Relaxed structures from a DFT study of an adatom of Bi on free-standing monolayer GaS

They can include metastable forms and reference structures, such as a clean host or a free molecule. Learned potentials proposed many of the starting structures, and made any amorphous part.

A slab (BiGa72S72, net moment 3 μB), relaxed in HSE06:
145
Lattice="21.5908 0 0 -10.7954 18.6982 0 0 0 21" pbc="T T F"
S -0.001 2.077 6.443
S 3.598 2.079 6.436
S 7.197 2.078 6.433
S 10.796 2.079 6.436
S 14.395 2.077 6.444
S 17.993 2.106 6.438
S -1.796 5.193 6.447
S 1.801 5.193 6.435
S 5.399 5.194 6.432
S 8.996 5.194 6.432
S 12.593 5.193 6.436
S 16.191 5.193 6.448
S -3.598 8.309 6.435
S 0 8.312 6.429
S 3.599 8.31 6.432
S 7.197 8.309 6.432
S 10.795 8.31 6.433
S 14.394 8.312 6.429
S -5.398 11.427 6.433
S -1.799 11.427 6.433
S 1.798 11.426 6.429
S 5.4 11.426 6.436
S 8.995 11.426 6.436
S 12.596 11.426 6.43
S -7.199 14.544 6.435
S -3.598 14.543 6.433
S 0.002 14.544 6.435
S 3.601 14.541 6.448
S 7.197 14.544 6.444
S 10.794 14.541 6.448
S 5.373 17.645 6.439
S 9.021 17.645 6.439
S -8.996 17.662 6.448
S -5.396 17.659 6.429
S -1.801 17.659 6.429
S 1.799 17.662 6.448
Ga 0.003 0.003 7.517
Ga 3.606 0.001 7.501
Ga 7.197 -0.001 7.496
Ga 10.788 0.001 7.501
Ga 14.391 0.003 7.517
Ga 17.992 0 7.477
Ga -1.795 3.118 7.516
Ga 1.8 3.117 7.503
Ga 5.399 3.118 7.498
Ga 8.995 3.118 7.498
Ga 12.595 3.116 7.503
Ga 16.189 3.118 7.517
Ga -3.598 6.234 7.508
Ga 0.005 6.239 7.501
Ga 3.601 6.233 7.498
Ga 7.197 6.233 7.498
Ga 10.794 6.233 7.499
Ga 14.389 6.239 7.501
Ga -5.398 9.349 7.498
Ga -1.799 9.349 7.498
Ga 1.799 9.35 7.496
Ga 5.399 9.347 7.499
Ga 8.996 9.347 7.499
Ga 12.596 9.35 7.497
Ga -7.197 12.465 7.499
Ga -3.598 12.466 7.498
Ga 0.001 12.465 7.498
Ga 3.596 12.458 7.501
Ga 7.197 12.465 7.503
Ga 10.798 12.458 7.501
Ga -8.995 15.581 7.509
Ga -5.398 15.582 7.498
Ga -1.799 15.582 7.498
Ga 1.798 15.581 7.508
Ga 5.399 15.577 7.517
Ga 8.995 15.578 7.517
Ga 0.001 0.021 9.977
Ga 3.609 0 9.96
Ga 7.197 -0.001 9.958
Ga 10.785 -0.001 9.96
Ga 14.393 0.021 9.978
Ga -1.78 3.107 9.977
Ga 1.81 3.122 9.966
Ga 5.401 3.119 9.96
Ga 8.993 3.118 9.96
Ga 12.585 3.122 9.966
Ga 16.175 3.107 9.977
Ga -3.598 6.232 9.968
Ga 0.005 6.242 9.96
Ga 3.602 6.234 9.96
Ga 7.197 6.233 9.96
Ga 10.792 6.234 9.96
Ga 14.389 6.242 9.96
Ga -5.398 9.35 9.96
Ga -1.799 9.35 9.96
Ga 1.798 9.35 9.958
Ga 5.398 9.345 9.96
Ga 8.996 9.345 9.96
Ga 12.596 9.35 9.958
Ga -7.197 12.465 9.961
Ga -3.598 12.466 9.959
Ga 0 12.465 9.96
Ga 3.593 12.456 9.96
Ga 7.197 12.453 9.966
Ga 10.801 12.456 9.96
Ga -8.997 15.582 9.969
Ga -5.397 15.582 9.96
Ga -1.8 15.582 9.96
Ga 1.8 15.582 9.968
Ga 5.415 15.57 9.977
Ga 8.979 15.57 9.978
S 3.606 2.079 11.028
S 7.197 2.077 11.025
S 10.789 2.079 11.028
S -1.786 5.206 11.022
S 1.804 5.199 11.028
S 5.4 5.195 11.027
S 8.995 5.195 11.027
S 12.59 5.199 11.028
S 16.18 5.206 11.023
S -3.598 8.313 11.027
S 0.002 8.316 11.028
S 3.598 8.311 11.025
S 7.197 8.308 11.027
S 10.796 8.311 11.025
S 14.392 8.316 11.028
S -5.397 11.427 11.025
S -1.8 11.427 11.025
S 1.795 11.422 11.028
S 5.395 11.42 11.028
S 8.999 11.42 11.028
S 12.599 11.422 11.028
S -7.194 14.542 11.028
S -3.598 14.542 11.025
S -0.002 14.542 11.027
S 3.595 14.526 11.023
S 10.799 14.526 11.023
S -8.98 17.665 11.023
S -5.391 17.658 11.028
S -1.805 17.658 11.028
S 1.783 17.665 11.023
S 0.015 2.086 11.052
S 14.38 2.086 11.052
S 17.993 2.221 11.112
S 7.197 14.526 11.052
S 5.274 17.587 11.112
S 9.121 17.588 11.112
Ga 17.993 0 11.879
Bi 17.989 0.004 14.571

A slab (BiGa72S72, net moment 1 μB), relaxed in HSE06:
145
Lattice="21.5908 0 0 -10.7954 18.6982 0 0 0 21" pbc="T T F"
S 0.002 2.088 6.934
S 3.599 2.079 6.948
S 7.198 2.078 6.945
S 10.796 2.078 6.946
S 14.395 2.079 6.949
S 17.992 2.085 6.941
S 1.8 5.198 6.945
S 5.398 5.196 6.945
S 8.997 5.195 6.946
S 12.595 5.196 6.946
S 16.193 5.196 6.948
S -3.598 8.312 6.949
S 0 8.313 6.949
S 3.599 8.313 6.948
S 7.197 8.312 6.947
S 10.796 8.312 6.947
S 14.394 8.312 6.949
S 5.397 11.428 6.947
S 8.997 11.429 6.949
S 12.595 11.428 6.949
S -3.598 14.543 6.949
S 0.002 14.543 6.95
S -8.987 17.655 6.935
S -5.394 17.658 6.944
S -1.798 17.659 6.947
S 1.798 17.658 6.945
S 5.393 17.656 6.944
S -1.799 5.194 6.952
S -5.398 11.428 6.95
S -1.799 11.428 6.95
S 1.8 11.429 6.95
S -7.2 14.545 6.957
S 3.604 14.547 6.961
S 7.194 14.545 6.953
S 10.798 14.544 6.952
S 8.999 17.666 6.974
Ga 0.025 0.015 8
Ga 3.603 -0.001 8.011
Ga 7.198 0.001 8.012
Ga 10.796 0 8.012
Ga 14.39 0 8.014
Ga 17.976 0.01 8.005
Ga -1.797 3.115 8.012
Ga 1.8 3.121 8.011
Ga 5.4 3.118 8.011
Ga 8.997 3.117 8.011
Ga 12.594 3.118 8.012
Ga 16.193 3.12 8.014
Ga -3.599 6.235 8.015
Ga 0.002 6.235 8.014
Ga 3.6 6.235 8.012
Ga 7.198 6.234 8.011
Ga 10.796 6.234 8.012
Ga 14.393 6.234 8.014
Ga 8.997 9.349 8.013
Ga 12.595 9.35 8.014
Ga -5.397 9.351 8.015
Ga -1.799 9.351 8.015
Ga 1.8 9.351 8.015
Ga 5.399 9.351 8.013
Ga -7.197 12.465 8.018
Ga -3.598 12.466 8.016
Ga 0 12.466 8.016
Ga 3.6 12.465 8.018
Ga 7.196 12.463 8.016
Ga 10.797 12.464 8.017
Ga -8.997 15.588 8.021
Ga -5.395 15.584 8.016
Ga -1.798 15.582 8.014
Ga 1.798 15.584 8.018
Ga 5.401 15.587 8.029
Ga 8.996 15.577 8.008
Ga 0.068 0.029 10.461
Ga 3.597 -0.001 10.474
Ga 7.197 0.001 10.473
Ga 10.796 0.001 10.474
Ga 17.923 0.021 10.466
Ga -1.796 3.108 10.475
Ga 1.8 3.119 10.474
Ga 5.4 3.118 10.472
Ga 8.997 3.117 10.473
Ga 12.594 3.117 10.473
Ga 16.191 3.12 10.477
Ga -3.599 6.233 10.476
Ga 0.001 6.233 10.475
Ga 3.6 6.234 10.474
Ga 7.197 6.233 10.473
Ga 10.796 6.233 10.474
Ga 14.393 6.234 10.475
Ga -5.397 9.35 10.477
Ga -1.799 9.35 10.477
Ga 1.799 9.35 10.476
Ga 5.398 9.349 10.475
Ga 8.996 9.348 10.474
Ga 12.595 9.349 10.476
Ga -7.197 12.466 10.478
Ga -3.598 12.466 10.478
Ga 0 12.466 10.478
Ga 3.599 12.465 10.479
Ga 7.194 12.464 10.478
Ga 10.798 12.462 10.48
Ga 8.989 15.515 10.468
Ga -9 15.593 10.486
Ga -5.397 15.584 10.477
Ga -1.799 15.583 10.476
Ga 1.799 15.584 10.479
Ga 5.403 15.59 10.495
Ga 3.6 18.696 10.476
S 3.601 2.079 11.535
S 7.198 2.079 11.538
S 10.795 2.079 11.539
S 14.392 2.079 11.538
S 17.99 2.079 11.549
S -1.799 5.189 11.536
S 1.801 5.196 11.54
S 5.399 5.195 11.539
S 8.996 5.194 11.538
S 12.594 5.195 11.54
S 16.192 5.197 11.542
S -3.598 8.31 11.542
S 0 8.31 11.541
S 3.599 8.31 11.54
S 7.197 8.31 11.539
S 10.795 8.31 11.54
S 14.394 8.311 11.541
S -5.397 11.427 11.543
S -1.799 11.427 11.543
S 1.799 11.427 11.543
S 5.397 11.425 11.544
S 8.996 11.425 11.54
S 12.596 11.425 11.544
S -7.198 14.545 11.541
S -3.598 14.544 11.542
S 0 14.544 11.543
S 3.598 14.543 11.544
S -5.396 17.662 11.54
S -1.799 17.661 11.539
S 1.798 17.662 11.542
S 8.998 17.662 11.474
S 0.005 2.081 11.553
S 7.194 14.534 11.567
S 10.797 14.539 11.556
S -8.987 17.663 11.568
S 5.387 17.662 11.574
Bi 8.962 17.466 14.066

A slab (BiGa72S72, net moment 3 μB), relaxed in HSE06:
145
Lattice="21.5908 0 0 -10.7954 18.6982 0 0 0 21" pbc="T T F"
S 0 2.077 6.312
S 3.598 2.078 6.31
S 7.197 2.078 6.309
S 10.796 2.078 6.309
S 14.394 2.077 6.309
S 17.993 2.078 6.31
S -1.799 5.194 6.311
S 1.799 5.194 6.311
S 5.398 5.194 6.31
S 8.996 5.194 6.309
S 12.595 5.194 6.309
S 16.194 5.194 6.31
S -3.598 8.311 6.31
S 0 8.31 6.311
S 3.599 8.311 6.311
S 7.197 8.311 6.31
S 10.796 8.311 6.31
S 14.394 8.311 6.31
S -5.398 11.427 6.311
S -1.799 11.427 6.311
S 1.8 11.427 6.311
S 5.398 11.427 6.311
S 8.996 11.427 6.31
S 12.595 11.427 6.31
S -7.197 14.543 6.312
S -3.598 14.543 6.311
S 0 14.543 6.311
S 3.599 14.543 6.311
S 7.198 14.543 6.312
S 10.796 14.544 6.313
S -8.996 17.659 6.312
S -5.397 17.659 6.31
S -1.799 17.659 6.31
S 1.8 17.659 6.31
S 5.398 17.659 6.31
S 8.997 17.659 6.313
Ga 0 0 7.378
Ga 3.599 0 7.376
Ga 7.197 0 7.375
Ga 10.796 0 7.375
Ga 14.394 0 7.375
Ga 17.992 0 7.376
Ga -1.799 3.116 7.377
Ga 1.799 3.116 7.377
Ga 5.398 3.117 7.375
Ga 8.996 3.116 7.374
Ga 12.595 3.116 7.374
Ga 16.193 3.117 7.375
Ga -3.598 6.233 7.376
Ga 0 6.233 7.376
Ga 3.599 6.233 7.376
Ga 7.197 6.233 7.375
Ga 10.796 6.233 7.374
Ga 14.394 6.233 7.375
Ga -5.397 9.349 7.376
Ga -1.799 9.349 7.376
Ga 1.799 9.349 7.376
Ga 5.398 9.349 7.376
Ga 8.996 9.349 7.375
Ga 12.595 9.349 7.375
Ga -7.197 12.466 7.377
Ga -3.598 12.466 7.376
Ga 0 12.466 7.376
Ga 3.599 12.466 7.377
Ga 7.197 12.466 7.377
Ga 10.796 12.465 7.376
Ga -8.996 15.582 7.378
Ga -5.398 15.582 7.377
Ga -1.799 15.582 7.376
Ga 1.799 15.582 7.376
Ga 5.398 15.582 7.377
Ga 8.996 15.582 7.378
Ga 0 0 9.84
Ga 3.6 0.001 9.837
Ga 7.197 0 9.837
Ga 10.796 0 9.836
Ga 14.394 0 9.837
Ga 17.992 0.001 9.837
Ga -1.799 3.116 9.838
Ga 1.8 3.116 9.838
Ga 5.398 3.117 9.837
Ga 8.996 3.117 9.836
Ga 12.595 3.117 9.836
Ga 16.193 3.117 9.837
Ga -3.598 6.233 9.837
Ga 0 6.233 9.838
Ga 3.599 6.233 9.837
Ga 7.197 6.233 9.836
Ga 10.796 6.233 9.836
Ga 14.394 6.233 9.836
Ga -5.398 9.349 9.837
Ga -1.799 9.349 9.838
Ga 1.799 9.349 9.838
Ga 5.398 9.349 9.837
Ga 8.996 9.349 9.837
Ga 12.595 9.349 9.837
Ga -7.197 12.465 9.838
Ga -3.598 12.466 9.838
Ga 0 12.466 9.838
Ga 3.599 12.466 9.838
Ga 7.197 12.465 9.839
Ga 10.796 12.465 9.837
Ga -8.996 15.582 9.84
Ga -5.397 15.582 9.838
Ga -1.799 15.582 9.837
Ga 1.799 15.582 9.837
Ga 5.398 15.582 9.839
Ga 8.996 15.582 9.84
S 0 2.078 10.904
S 3.599 2.078 10.903
S 7.198 2.078 10.902
S 10.796 2.078 10.901
S 14.394 2.078 10.902
S 17.992 2.078 10.903
S -1.799 5.194 10.903
S 1.8 5.194 10.903
S 5.398 5.194 10.902
S 8.997 5.194 10.901
S 12.595 5.194 10.901
S 16.193 5.194 10.902
S -3.598 8.31 10.903
S 0 8.31 10.903
S 3.599 8.31 10.903
S 7.197 8.31 10.902
S 10.796 8.31 10.902
S 14.394 8.31 10.902
S -5.397 11.427 10.903
S -1.799 11.427 10.903
S 1.799 11.427 10.903
S 5.398 11.427 10.903
S 8.997 11.426 10.903
S 12.595 11.426 10.903
S -7.196 14.543 10.904
S -3.598 14.543 10.903
S 0 14.543 10.903
S 3.598 14.543 10.903
S 7.197 14.543 10.905
S 10.796 14.542 10.905
S -8.995 17.66 10.905
S -5.397 17.66 10.903
S -1.799 17.66 10.902
S 1.799 17.66 10.902
S 5.397 17.66 10.903
S 8.995 17.66 10.905
Bi 10.794 16.629 14.691

A slab (BiGa72S72, charge -1, net moment 2 μB), relaxed in HSE06:
145
Lattice="21.5908 0 0 -10.7954 18.6982 0 0 0 21" pbc="T T F"
S 17.994 2.07 6.433
S 5.405 17.661 6.433
S 8.99 17.662 6.434
S -0.008 2.07 6.498
S 3.598 2.078 6.478
S 7.198 2.076 6.481
S 10.799 2.078 6.478
S 14.404 2.071 6.496
S -1.793 5.195 6.491
S 1.802 5.189 6.478
S 5.4 5.192 6.48
S 8.997 5.192 6.48
S 12.596 5.19 6.478
S 16.19 5.196 6.49
S -3.597 8.314 6.474
S 0.002 8.311 6.475
S 3.601 8.308 6.481
S 7.199 8.308 6.479
S 10.797 8.309 6.481
S 14.395 8.312 6.474
S -5.395 11.425 6.479
S -1.798 11.425 6.479
S 1.799 11.423 6.474
S 5.403 11.426 6.478
S 8.995 11.426 6.477
S 12.599 11.423 6.474
S -7.191 14.539 6.474
S -3.597 14.541 6.479
S -0.003 14.539 6.474
S 3.6 14.536 6.491
S 10.798 14.536 6.491
S 7.199 14.553 6.498
S -8.989 17.66 6.491
S -5.393 17.656 6.474
S -1.801 17.656 6.474
S 1.795 17.66 6.489
Ga 1.783 3.104 7.543
Ga 5.394 3.112 7.543
Ga 9.003 3.112 7.543
Ga 12.614 3.104 7.542
Ga 16.262 3.077 7.518
Ga 19.726 3.077 7.52
Ga -3.597 6.229 7.54
Ga 0 6.229 7.542
Ga 3.595 6.227 7.543
Ga 7.199 6.231 7.544
Ga 10.802 6.228 7.543
Ga 14.398 6.229 7.542
Ga -5.395 9.345 7.542
Ga -1.798 9.345 7.542
Ga 1.798 9.349 7.542
Ga 12.6 9.35 7.542
Ga 5.4 9.354 7.543
Ga 8.998 9.354 7.543
Ga -7.197 12.466 7.542
Ga -3.597 12.464 7.543
Ga 0.004 12.466 7.542
Ga 3.601 12.467 7.541
Ga 7.199 12.485 7.543
Ga 10.797 12.466 7.541
Ga -8.997 15.582 7.54
Ga -5.399 15.581 7.542
Ga -1.795 15.58 7.541
Ga 1.803 15.581 7.539
Ga 5.398 15.658 7.519
Ga 8.999 15.659 7.519
Ga -7.197 18.695 7.541
Ga -3.597 18.692 7.542
Ga 0.004 18.695 7.541
Ga 3.666 18.657 7.517
Ga 10.73 18.656 7.518
Ga 17.991 0.002 8.016
Ga 14.431 0.003 9.987
Ga 21.556 0 9.989
Ga 1.799 3.112 10.003
Ga 5.396 3.112 10.004
Ga 9.001 3.112 10.004
Ga 12.598 3.113 10.002
Ga 16.208 3.08 9.989
Ga 19.78 3.08 9.991
Ga -3.597 6.226 9.999
Ga 0.001 6.233 9.999
Ga 3.596 6.229 10.004
Ga 7.199 6.231 10.005
Ga 10.801 6.229 10.004
Ga 14.397 6.233 9.999
Ga -5.394 9.345 10.004
Ga -1.799 9.344 10.004
Ga 1.797 9.35 10.003
Ga 12.601 9.349 10.003
Ga 5.399 9.352 10.004
Ga 8.998 9.352 10.004
Ga -7.197 12.466 10.004
Ga -3.596 12.463 10.004
Ga 0.004 12.466 10.004
Ga 3.598 12.463 9.998
Ga 7.199 12.467 10.002
Ga 10.801 12.462 9.998
Ga -8.999 15.582 9.999
Ga -5.399 15.58 10.004
Ga -1.794 15.58 10.004
Ga 1.806 15.582 9.999
Ga 5.422 15.609 9.99
Ga 8.977 15.611 9.99
Ga -7.192 18.694 9.998
Ga -3.596 18.691 10.003
Ga 0 18.694 9.998
S 16.186 5.194 11.05
S 3.603 14.532 11.049
S 10.795 14.53 11.048
S -8.986 17.665 11.048
S 1.794 17.664 11.049
S 0.003 2.075 11.068
S 3.602 2.075 11.071
S 7.199 2.074 11.067
S 10.796 2.075 11.071
S 14.394 2.076 11.067
S -1.788 5.194 11.05
S 1.802 5.193 11.071
S 5.4 5.192 11.069
S 8.998 5.192 11.069
S 12.596 5.194 11.071
S -3.596 8.31 11.071
S 0.002 8.312 11.071
S 3.599 8.309 11.067
S 7.199 8.308 11.069
S 10.798 8.309 11.066
S 14.396 8.312 11.071
S -5.396 11.425 11.068
S -1.797 11.425 11.068
S 1.799 11.422 11.071
S 5.399 11.424 11.071
S 8.999 11.424 11.071
S 12.6 11.422 11.071
S -7.194 14.541 11.071
S -3.597 14.541 11.067
S 0.001 14.54 11.071
S 7.2 14.541 11.068
S -5.392 17.656 11.071
S -1.8 17.656 11.071
S 17.993 2.252 11.236
S 5.244 17.57 11.236
S 9.16 17.565 11.248
Ga 7.203 18.692 11.864
Bi 7.212 18.673 14.567

A slab (BiGa72S72, charge -1, net moment 2 μB), relaxed in HSE06:
145
Lattice="21.5908 0 0 -10.7954 18.6982 0 0 0 21" pbc="T T F"
S 0 2.077 6.393
S 3.602 2.078 6.392
S 7.198 2.077 6.392
S 10.799 2.077 6.393
S 14.395 2.077 6.39
S 17.999 2.078 6.39
S -1.797 5.192 6.394
S 1.801 5.192 6.402
S 5.399 5.191 6.392
S 8.998 5.193 6.4
S 12.597 5.191 6.392
S 16.196 5.192 6.402
S -3.598 8.31 6.392
S 0.004 8.31 6.393
S 3.599 8.31 6.392
S 7.2 8.311 6.393
S 10.797 8.311 6.393
S 14.398 8.31 6.393
S -5.396 11.425 6.393
S -1.797 11.426 6.403
S 1.801 11.424 6.392
S 5.401 11.426 6.402
S 8.998 11.424 6.392
S 12.596 11.427 6.403
S -7.197 14.543 6.394
S -3.595 14.544 6.393
S 0.001 14.543 6.392
S 3.601 14.542 6.394
S 7.197 14.544 6.393
S 10.798 14.546 6.395
S -8.997 17.656 6.394
S -5.397 17.659 6.402
S -1.797 17.657 6.392
S 1.802 17.659 6.401
S 5.4 17.654 6.39
S 8.996 17.66 6.404
Ga 0.007 0.004 7.466
Ga 3.59 0.003 7.464
Ga 7.204 0.001 7.463
Ga 10.793 0.001 7.462
Ga 14.407 0.004 7.463
Ga 17.982 0.005 7.465
Ga -1.797 3.115 7.46
Ga 1.8 3.105 7.465
Ga 5.4 3.115 7.459
Ga 8.998 3.108 7.462
Ga 12.598 3.114 7.458
Ga 16.196 3.103 7.463
Ga -3.59 6.235 7.463
Ga -0.004 6.236 7.464
Ga 3.606 6.236 7.463
Ga 7.192 6.235 7.463
Ga 10.803 6.235 7.462
Ga 14.391 6.234 7.462
Ga -5.395 9.348 7.459
Ga -1.798 9.34 7.463
Ga 1.802 9.348 7.459
Ga 5.398 9.342 7.463
Ga 8.998 9.349 7.459
Ga 12.597 9.342 7.463
Ga -7.189 12.469 7.464
Ga -3.604 12.469 7.464
Ga 0.009 12.469 7.463
Ga 3.594 12.468 7.464
Ga 7.207 12.471 7.464
Ga 10.788 12.472 7.464
Ga -8.995 15.582 7.462
Ga -5.397 15.574 7.464
Ga -1.797 15.581 7.459
Ga 1.801 15.574 7.463
Ga 5.4 15.581 7.46
Ga 8.995 15.574 7.467
Ga 0.008 0.005 9.924
Ga 3.592 0.002 9.921
Ga 7.205 0.001 9.921
Ga 10.793 0.001 9.92
Ga 14.407 0.004 9.919
Ga 17.984 0.003 9.92
Ga -1.797 3.115 9.925
Ga 1.8 3.105 9.922
Ga 5.4 3.115 9.924
Ga 8.998 3.108 9.92
Ga 12.598 3.114 9.923
Ga 16.196 3.102 9.919
Ga -3.59 6.235 9.921
Ga -0.004 6.235 9.921
Ga 3.606 6.236 9.921
Ga 7.193 6.235 9.92
Ga 10.803 6.235 9.92
Ga 14.392 6.234 9.92
Ga -5.395 9.348 9.924
Ga -1.798 9.34 9.921
Ga 1.802 9.348 9.924
Ga 5.398 9.342 9.921
Ga 8.998 9.349 9.923
Ga 12.598 9.342 9.921
Ga -7.189 12.469 9.922
Ga -3.603 12.468 9.921
Ga 0.009 12.469 9.921
Ga 3.594 12.467 9.921
Ga 7.207 12.471 9.921
Ga 10.789 12.47 9.921
Ga -8.994 15.581 9.927
Ga -5.396 15.574 9.922
Ga -1.796 15.581 9.924
Ga 1.801 15.574 9.92
Ga 5.401 15.581 9.925
Ga 8.995 15.573 9.924
S 0 2.078 10.994
S 3.602 2.077 10.991
S 7.198 2.077 10.99
S 10.799 2.077 10.989
S 14.395 2.077 10.991
S 17.997 2.078 10.992
S -1.797 5.192 10.99
S 1.802 5.193 10.982
S 5.4 5.191 10.99
S 8.999 5.193 10.982
S 12.597 5.191 10.989
S 16.196 5.191 10.981
S -3.598 8.31 10.991
S 0.004 8.31 10.99
S 3.599 8.31 10.991
S 7.2 8.31 10.989
S 10.797 8.31 10.989
S 14.398 8.309 10.99
S -5.395 11.424 10.991
S -1.797 11.426 10.981
S 1.801 11.424 10.991
S 5.4 11.425 10.982
S 8.998 11.424 10.991
S 12.597 11.425 10.982
S -7.196 14.543 10.993
S -3.594 14.543 10.991
S 0.001 14.543 10.991
S 3.601 14.542 10.989
S 7.196 14.543 10.994
S 10.799 14.543 10.994
S -8.994 17.657 10.993
S -5.395 17.659 10.982
S -1.796 17.657 10.99
S 1.803 17.658 10.981
S 5.4 17.655 10.993
S 8.998 17.658 10.99
Bi 10.517 16.769 14.61

A slab (BiGa72S72, charge -2, net moment 1 μB), relaxed in HSE06:
145
Lattice="21.5908 0 0 -10.7954 18.6982 0 0 0 21" pbc="T T F"
S 3.59 2.081 6.328
S 7.195 2.08 6.325
S 10.8 2.081 6.326
S 17.991 2.083 6.295
S 1.794 5.192 6.331
S 5.395 5.198 6.325
S 8.996 5.198 6.324
S 12.597 5.193 6.327
S -3.599 8.313 6.331
S -0.002 8.314 6.328
S 3.597 8.315 6.331
S 7.195 8.317 6.327
S 10.795 8.316 6.329
S 14.394 8.314 6.325
S -5.398 11.428 6.329
S -1.8 11.428 6.33
S 1.797 11.429 6.327
S 5.4 11.438 6.334
S 8.991 11.438 6.333
S 12.596 11.429 6.324
S -7.196 14.544 6.327
S -3.599 14.544 6.328
S -0.001 14.544 6.328
S -8.993 17.665 6.348
S -5.396 17.66 6.32
S -1.802 17.66 6.32
S 1.794 17.664 6.345
S 5.392 17.66 6.296
S 9.002 17.659 6.295
S -0.02 2.073 6.361
S 14.41 2.073 6.352
S -1.798 5.193 6.358
S 16.19 5.196 6.352
S 3.604 14.545 6.36
S 10.791 14.543 6.357
S 7.195 14.57 6.374
Ga 3.592 -0.001 7.395
Ga 10.802 0 7.394
Ga 1.769 3.103 7.402
Ga 5.387 3.114 7.389
Ga 9.004 3.114 7.388
Ga 12.623 3.103 7.397
Ga 16.264 3.075 7.405
Ga 19.715 3.073 7.413
Ga -0.009 6.229 7.403
Ga 3.587 6.231 7.392
Ga 7.196 6.237 7.389
Ga 10.804 6.231 7.39
Ga 14.401 6.229 7.399
Ga 17.991 6.225 7.41
Ga -5.397 9.346 7.395
Ga -1.802 9.347 7.396
Ga 1.792 9.355 7.394
Ga 5.396 9.365 7.394
Ga 8.995 9.365 7.393
Ga 12.6 9.355 7.392
Ga -7.2 12.471 7.393
Ga -3.599 12.467 7.393
Ga 0.002 12.471 7.395
Ga 3.598 12.477 7.404
Ga 7.196 12.503 7.409
Ga 10.795 12.476 7.401
Ga -5.402 15.586 7.391
Ga -1.795 15.586 7.392
Ga 1.806 15.591 7.406
Ga 12.587 15.589 7.404
Ga 5.397 15.676 7.418
Ga 8.996 15.672 7.412
Ga -3.599 18.695 7.387
Ga 3.666 18.663 7.395
Ga 10.725 18.661 7.399
Ga 17.992 0.004 7.909
Ga 5.389 3.114 9.849
Ga 9.003 3.114 9.848
Ga 7.196 6.236 9.848
Ga -3.598 18.694 9.848
Ga 0.004 18.696 9.85
Ga 1.777 3.107 9.86
Ga 12.614 3.108 9.855
Ga 16.25 3.056 9.881
Ga 19.729 3.053 9.891
Ga -0.012 6.228 9.859
Ga 3.588 6.231 9.852
Ga 10.803 6.232 9.85
Ga 14.403 6.229 9.856
Ga 17.991 6.218 9.871
Ga -5.396 9.346 9.857
Ga -1.803 9.346 9.858
Ga 1.791 9.355 9.855
Ga 5.396 9.363 9.854
Ga 8.996 9.363 9.853
Ga 12.601 9.354 9.852
Ga -7.199 12.471 9.856
Ga -3.599 12.468 9.853
Ga 0.002 12.472 9.857
Ga 3.595 12.476 9.86
Ga 7.196 12.495 9.867
Ga 10.799 12.473 9.857
Ga -5.402 15.585 9.853
Ga -1.795 15.586 9.854
Ga 1.81 15.593 9.866
Ga 8.973 15.648 9.89
Ga 12.584 15.591 9.864
Ga 5.422 15.658 9.896
Ga -7.199 18.696 9.851
Ga 3.663 18.693 9.87
Ga 10.734 18.694 9.873
S 0.001 2.08 10.934
S 3.601 2.08 10.917
S 7.196 2.08 10.908
S 10.792 2.081 10.915
S 14.39 2.082 10.927
S -1.79 5.201 10.917
S 1.8 5.197 10.922
S 5.398 5.197 10.912
S 8.994 5.197 10.91
S 12.591 5.197 10.918
S 16.18 5.201 10.914
S -3.6 8.318 10.925
S 0 8.317 10.923
S 3.597 8.313 10.913
S 7.196 8.312 10.913
S 10.795 8.313 10.911
S 14.392 8.317 10.921
S -5.397 11.429 10.916
S -1.801 11.43 10.917
S 1.793 11.424 10.924
S 5.396 11.428 10.925
S 8.997 11.428 10.923
S 12.601 11.423 10.922
S -7.191 14.543 10.921
S -3.599 14.545 10.914
S -0.007 14.544 10.922
S 3.593 14.531 10.916
S 7.197 14.547 10.946
S 10.802 14.526 10.914
S -8.976 17.669 10.908
S -5.39 17.661 10.918
S -1.807 17.662 10.918
S 1.781 17.672 10.908
S 17.986 2.206 11.121
S 5.248 17.593 11.122
S 9.159 17.578 11.123
Ga 7.221 18.621 12.119
Bi 7.294 18.416 14.705
